Relaxed surfaces of RbAg7Bi8F32 (P4/mmm)

Miller indices refer to the conventional cell with roughly a = 7.9 Å, c = 11.8 Å. A slab's termination, or an adsorbate's site, needn't be the most stable one. Unless it was free, the lattice is the bulk crystal's, which may come from another functional.

A (101) slab (14 Ag, 16 Bi, 64 F and 2 Rb atoms), relaxed in r2SCAN with the first 48 atoms held:
96
Lattice="7.9259 0 0 0 14.2284 0 0 0 27.6544" pbc="T T F"
F 2.08 3.974 11.212
F 5.846 3.974 11.212
F 1.992 11.192 11.281
F 5.934 11.192 11.281
F 0 0.702 11.408
F 3.963 0.703 11.415
F 3.963 7.896 11.426
F 0 7.981 11.395
Bi 1.995 1.792 12.149
Bi 5.931 1.792 12.149
Rb 0 5.398 12.167
Ag 3.963 5.398 12.167
Bi 1.995 9.004 12.184
Bi 5.931 9.004 12.184
Ag 0 12.512 12.167
Ag 3.963 12.512 12.167
F 0 2.815 12.939
F 3.963 2.9 12.908
F 0 10.094 12.925
F 3.963 10.094 12.918
F 2.08 6.822 13.122
F 5.846 6.822 13.122
F 1.992 13.833 13.052
F 5.934 13.833 13.052
F 2.007 1.811 14.532
F 5.919 1.811 14.532
F 1.986 8.988 14.575
F 5.94 8.988 14.575
F 0 12.728 14.692
F 3.963 12.735 14.69
F 0 5.664 14.849
F 3.963 5.66 14.759
Bi 1.995 13.827 15.419
Bi 5.931 13.827 15.419
Ag 0 3.191 15.458
Ag 3.963 3.191 15.458
Bi 1.995 6.782 15.497
Bi 5.931 6.782 15.497
Ag 0 10.305 15.458
Ag 3.963 10.305 15.458
F 0 0.718 16.066
F 3.963 0.721 16.157
F 0 7.881 16.224
F 3.963 7.875 16.226
F 1.986 11.622 16.341
F 5.94 11.622 16.341
F 2.007 4.57 16.384
F 5.919 4.57 16.384
F 0 2.941 8.037
F 3.963 2.984 8.031
F 3.963 10.276 8.047
F 0 10.166 8.125
F 1.99 13.335 8.246
F 5.936 13.335 8.246
F 1.968 6.207 8.34
F 5.958 6.207 8.34
Ag 0 0.481 8.849
Ag 3.963 0.47 8.843
Bi 1.994 4.037 8.906
Bi 5.932 4.037 8.906
Ag 3.963 7.544 8.948
Ag 0 7.626 8.877
Bi 1.988 11.241 8.97
Bi 5.938 11.241 8.97
F 0 4.937 9.628
F 3.963 5.012 9.704
F 1.99 1.81 9.785
F 5.936 1.81 9.785
F 2.027 8.981 9.826
F 5.899 8.981 9.826
F 0 12.221 9.754
F 3.963 12.219 9.767
F 3.963 3.594 17.834
F 2.003 6.797 17.835
F 5.923 6.797 17.835
F 3.963 10.502 17.844
F 2.079 13.806 17.794
F 5.847 13.806 17.794
F 0 3.496 17.924
F 0 10.506 17.858
Ag 3.963 1.089 18.612
Bi 1.997 11.487 18.646
Bi 5.929 11.487 18.646
Bi 1.997 4.535 18.676
Bi 5.928 4.535 18.676
Ag 0 8.07 18.774
Ag 3.963 8.072 18.796
Rb 0 0.901 19.145
F 1.994 9.433 19.409
F 5.932 9.433 19.409
F 2.178 2.517 19.523
F 5.748 2.517 19.523
F 0 5.576 19.548
F 3.963 5.55 19.57
F 0 12.374 19.658
F 3.963 12.354 19.651

A (100) slab (14 Ag, 16 Bi, 64 F and 2 Rb atoms), relaxed in r2SCAN with the first 36 atoms held:
96
Lattice="7.9259 0 0 0 11.8164 0 0 0 31.7519" pbc="T T F"
F 0 1.715 13.796
F 0 10.102 13.796
F 3.963 1.662 13.869
Bi 1.995 3.005 13.881
Bi 5.931 3.005 13.881
F 0 4.322 13.89
F 3.963 4.318 13.884
F 0 7.494 13.89
F 3.963 7.498 13.884
Bi 1.995 8.812 13.881
Bi 5.931 8.812 13.881
F 3.963 10.155 13.869
Rb 0 0 15.876
Ag 3.963 0 15.876
F 2.08 1.715 15.876
F 5.846 1.715 15.876
F 1.986 4.322 15.876
F 5.94 4.322 15.876
Ag 0 5.908 15.876
Ag 3.963 5.908 15.876
F 1.986 7.494 15.876
F 5.94 7.494 15.876
F 2.08 10.102 15.876
F 5.846 10.102 15.876
F 3.963 1.662 17.883
Bi 1.995 3.005 17.87
Bi 5.931 3.005 17.87
F 0 4.322 17.862
F 3.963 4.318 17.868
F 0 7.494 17.862
F 3.963 7.498 17.868
Bi 1.995 8.812 17.87
Bi 5.931 8.812 17.87
F 3.963 10.155 17.883
F 0 1.715 17.956
F 0 10.102 17.956
Rb 0 0 7.592
F 2.165 1.66 8.148
F 5.761 1.66 8.148
F 2.165 10.156 8.148
F 5.761 10.156 8.148
Ag 3.963 0 8.27
F 3.963 4.2 9.741
F 3.963 7.616 9.741
F 0 4.217 9.798
F 0 7.6 9.798
F 0 1.596 9.957
Bi 1.988 2.879 9.962
Bi 5.938 2.879 9.962
Bi 1.988 8.937 9.962
Bi 5.938 8.937 9.962
F 0 10.22 9.957
F 3.963 1.634 10.208
F 3.963 10.183 10.208
Ag 0 5.908 11.741
Ag 3.963 5.908 11.707
Ag 0 0 11.911
F 1.936 1.647 11.871
F 5.99 1.647 11.871
F 2.008 4.309 11.94
F 5.918 4.309 11.94
F 2.008 7.507 11.94
F 5.918 7.507 11.94
F 1.936 10.169 11.871
F 5.99 10.169 11.871
Ag 3.963 0 12.043
F 2.004 1.645 19.808
F 5.922 1.645 19.808
Ag 0 5.908 19.773
Ag 3.963 5.908 19.792
F 2.004 10.172 19.808
F 5.922 10.172 19.808
F 1.987 4.282 19.892
F 5.939 4.282 19.892
F 1.987 7.534 19.892
F 5.939 7.534 19.892
Ag 0 0 20.04
Ag 3.963 0 20.004
F 0 4.257 21.617
F 3.963 4.258 21.623
F 0 7.559 21.617
F 3.963 7.558 21.623
Bi 1.984 3.02 21.79
Bi 5.942 3.02 21.79
Bi 1.984 8.796 21.79
Bi 5.942 8.796 21.79
F 0 1.675 21.961
F 3.963 1.686 21.988
F 0 10.141 21.961
F 3.963 10.13 21.988
F 1.982 4.413 23.501
F 5.944 4.413 23.501
Ag 0 5.908 23.524
Ag 3.963 5.908 23.534
F 1.982 7.404 23.501
F 5.944 7.404 23.501

A (102) slab (21 Ag, 24 Bi, 96 F and 3 Rb atoms), relaxed in r2SCAN with the first 60 atoms held:
144
Lattice="7.9259 0 0 0 19.7714 0 0 0 30.1108" pbc="T T F"
F 0 1.35 12.437
F 3.963 1.323 12.524
F 0 11.237 12.597
F 3.963 11.24 12.59
Ag 0 3.885 12.687
Ag 3.963 3.885 12.687
Ag 0 13.77 12.687
Ag 3.963 13.77 12.687
F 3.963 6.446 12.85
F 0 16.303 12.777
F 3.963 16.301 12.783
F 0 6.419 12.936
F 2.08 19.454 13.681
F 5.846 19.454 13.681
F 1.986 9.645 13.784
F 5.94 9.645 13.784
Bi 1.995 17.084 13.838
Bi 5.931 17.084 13.838
Bi 1.995 7.259 13.919
Bi 5.931 7.259 13.919
F 2.007 4.878 14.019
F 5.919 4.878 14.019
F 1.992 14.721 13.962
F 5.934 14.721 13.962
F 0 17.786 14.924
F 3.963 17.877 14.922
F 3.963 8.046 14.971
F 0 8.053 14.971
Rb 0 0.707 15.055
Ag 3.963 0.707 15.055
Ag 0 10.593 15.055
Ag 3.963 10.593 15.055
F 0 13.133 15.14
F 3.963 13.14 15.14
F 3.963 3.309 15.188
F 0 3.4 15.187
F 1.992 6.466 16.149
F 5.934 6.466 16.149
F 2.007 16.308 16.092
F 5.919 16.308 16.092
Bi 1.995 13.928 16.191
Bi 5.931 13.928 16.191
Bi 1.995 4.102 16.272
Bi 5.931 4.102 16.272
F 1.986 11.541 16.327
F 5.94 11.541 16.327
F 2.08 1.732 16.43
F 5.846 1.732 16.43
F 0 14.767 17.174
F 0 4.883 17.334
F 3.963 4.885 17.327
F 3.963 14.74 17.261
Ag 0 7.416 17.424
Ag 3.963 7.416 17.424
Ag 0 17.301 17.424
Ag 3.963 17.301 17.424
F 0 9.949 17.514
F 3.963 9.947 17.52
F 3.963 0.092 17.587
F 0 0.065 17.673
F 0 3.582 7.917
F 3.963 3.119 7.951
F 3.963 13.109 7.967
F 0 13.474 7.963
Ag 3.963 0.755 8.194
Ag 3.963 10.756 8.287
F 2.201 5.9 9.046
F 5.725 5.9 9.046
F 1.953 1.278 9.248
F 5.973 1.278 9.248
Bi 1.96 3.744 9.205
Bi 5.966 3.744 9.205
Bi 1.942 13.727 9.237
Bi 5.984 13.727 9.237
F 1.968 15.912 9.212
F 5.958 15.912 9.212
F 1.957 11.259 9.319
F 5.969 11.259 9.319
Rb 0 7.182 9.901
F 3.963 4.325 10.31
F 0 4.468 10.304
F 0 14.381 10.348
F 3.963 14.371 10.285
Ag 0 16.931 10.302
Ag 3.963 16.884 10.303
F 3.963 19.433 10.344
Ag 3.963 6.948 10.398
F 3.963 9.605 10.413
F 0 19.374 10.536
F 0 9.727 10.566
F 1.946 2.93 11.332
F 5.98 2.93 11.332
Bi 1.97 0.472 11.441
Bi 5.956 0.472 11.441
F 1.973 12.893 11.36
F 5.953 12.893 11.36
Bi 1.969 10.435 11.534
Bi 5.957 10.435 11.534
F 2.022 17.895 11.581
F 5.904 17.895 11.581
F 2.031 8.092 11.656
F 5.895 8.092 11.656
F 1.97 13.089 18.439
F 5.956 13.089 18.439
F 1.94 3.288 18.527
F 5.986 3.288 18.527
Bi 2.016 10.752 18.582
Bi 5.91 10.752 18.582
Bi 2.015 0.938 18.667
Bi 5.911 0.938 18.667
F 1.996 8.285 18.751
F 5.93 8.285 18.751
F 1.97 18.256 18.782
F 5.956 18.256 18.782
F 3.963 11.643 19.502
F 3.963 1.808 19.574
F 0 11.419 19.715
Ag 3.963 14.181 19.728
F 0 1.751 19.776
Ag 3.963 4.238 19.815
Ag 0 4.289 19.795
F 0 6.808 19.827
F 3.963 6.787 19.756
F 3.963 16.881 19.765
F 0 16.773 19.898
Rb 0 14.08 20.105
F 2.058 9.918 20.795
F 5.868 9.918 20.795
F 2.055 0.139 20.854
F 5.871 0.139 20.854
F 2.002 5.26 20.894
F 5.924 5.26 20.894
Bi 2.027 7.435 20.871
Bi 5.899 7.435 20.871
Bi 2.042 17.463 20.918
Bi 5.884 17.463 20.918
F 2.22 15.292 21.024
F 5.706 15.292 21.024
Ag 0 10.288 21.821
Ag 0 0.628 21.888
F 3.963 7.652 22.152
F 0 7.984 22.184
F 3.963 17.764 22.177
F 0 18.081 22.205
